Relaxed structures: I4/mmm Mn2Au(001) on P213 RuGe(100)

2 cells of Mn2Au(001) on 1 of RuGe(100), with [110] along [010]; the film is strained by +3.6% and +3.6% in the plane and −3.9% along its normal. The learned potential PET-MAD placed the film on the substrate, for up to three pairs of terminations. DFT then relaxed up to 6 Å on each side of the interface, with the rest of the substrate held and the rest of the film rigid, and the same atoms of each slab alone.

The interface (6 Au, 20 Ge, 12 Mn and 20 Ru atoms), relaxed in r2SCAN+rVV10:
58
Lattice="4.8428 0 0 0 4.8428 0 0 0 48" pbc="T T F"
Ge 0.853 3.149 6.553
Ru 1.576 0.739 6.652
Ge 3.991 0.745 7.278
Ru 3.17 3.103 7.537
Ge 1.654 1.68 8.943
Ru 0.627 4.194 8.857
Ge 3.212 4.062 9.805
Ru 4.229 1.804 9.965
Ru 1.807 0.633 11.196
Ge 0.792 3.213 11.38
Ge 4.051 0.792 12.217
Ru 3.042 3.042 12.388
Ru 0.621 4.222 13.63
Ge 1.629 1.629 13.801
Ge 3.213 4.051 14.639
Ru 4.222 1.8 14.81
Ru 1.8 0.621 16.052
Ge 0.792 3.213 16.223
Ge 4.051 0.792 17.06
Ru 3.042 3.042 17.231
Ru 0.621 4.222 18.473
Ge 1.629 1.629 18.644
Ge 3.213 4.051 19.481
Ru 4.222 1.8 19.652
Ru 1.8 0.621 20.894
Ge 0.792 3.213 21.065
Ge 4.051 0.792 21.903
Ru 3.042 3.042 22.074
Ru 0.621 4.222 23.316
Ge 1.629 1.629 23.487
Ge 3.214 4.058 24.331
Ru 4.22 1.804 24.497
Ru 1.801 0.637 25.724
Ge 0.796 3.21 25.883
Ge 4.053 0.79 26.77
Ru 3.042 3.067 26.9
Ru 0.644 4.193 28.122
Ge 1.675 1.622 28.295
Ge 3.008 4.134 29.219
Ru 4.26 1.803 29.294
Mn 0.196 4.117 30.711
Mn 2.066 1.604 30.782
Mn 4.56 1.685 32.021
Mn 2.488 4.041 32.073
Au 0.015 4.097 33.444
Au 2.198 1.627 33.468
Mn 4.667 1.664 34.806
Mn 2.391 4.055 34.804
Mn 2.321 1.648 36.194
Mn 4.742 4.069 36.194
Au 4.742 1.648 37.564
Au 2.321 4.069 37.564
Mn 2.321 1.648 38.934
Mn 4.742 4.069 38.934
Mn 4.742 1.648 40.255
Mn 2.321 4.069 40.255
Au 2.321 1.648 41.624
Au 4.742 4.069 41.624

The slab of P213 RuGe(100) alone (20 Ge and 20 Ru atoms), relaxed in r2SCAN+rVV10:
40
Lattice="4.8428 0 0 0 4.8428 0 0 0 35.84" pbc="T T F"
Ge 0.853 3.149 6.621
Ru 1.576 0.739 6.72
Ge 3.991 0.745 7.346
Ru 3.17 3.103 7.605
Ru 0.627 4.194 8.925
Ge 1.654 1.68 9.011
Ge 3.212 4.062 9.873
Ru 4.229 1.804 10.033
Ru 1.807 0.633 11.264
Ge 0.792 3.213 11.448
Ge 4.051 0.792 12.285
Ru 3.042 3.042 12.456
Ru 0.621 4.222 13.698
Ge 1.629 1.629 13.869
Ge 3.213 4.051 14.707
Ru 4.222 1.8 14.878
Ru 1.8 0.621 16.119
Ge 0.792 3.213 16.291
Ge 4.051 0.792 17.128
Ru 3.042 3.042 17.299
Ru 0.621 4.222 18.541
Ge 1.629 1.629 18.712
Ge 3.213 4.051 19.549
Ru 4.222 1.8 19.72
Ru 1.8 0.621 20.962
Ge 0.792 3.213 21.133
Ge 4.051 0.792 21.971
Ru 3.042 3.042 22.142
Ru 0.621 4.222 23.384
Ge 1.629 1.629 23.555
Ge 3.211 4.06 24.397
Ru 4.227 1.799 24.558
Ru 1.799 0.629 25.795
Ge 0.773 3.217 25.976
Ge 4.036 0.765 26.828
Ru 3.032 3.087 26.912
Ru 0.756 4.243 28.212
Ge 1.56 1.766 28.578
Ru 3.993 1.634 29.126
Ge 3.311 4.062 29.22

The strained slab of I4/mmm Mn2Au(001) alone (6 Au and 12 Mn atoms), relaxed in r2SCAN+rVV10:
18
Lattice="4.8428 0 0 0 4.8428 0 0 0 24" pbc="T T F"
Mn 2.413 1.647 6.535
Mn 4.834 4.069 6.535
Mn 4.834 1.647 7.831
Mn 2.413 4.069 7.831
Au 2.413 1.647 9.255
Au 4.834 4.069 9.255
Mn 4.834 1.647 10.601
Mn 2.413 4.069 10.601
Mn 2.413 1.647 11.975
Mn 4.834 4.069 11.975
Au 4.834 1.647 13.345
Au 2.413 4.069 13.345
Mn 2.413 1.647 14.715
Mn 4.834 4.069 14.715
Mn 4.834 1.647 16.036
Mn 2.413 4.069 16.036
Au 2.413 1.647 17.406
Au 4.834 4.069 17.406
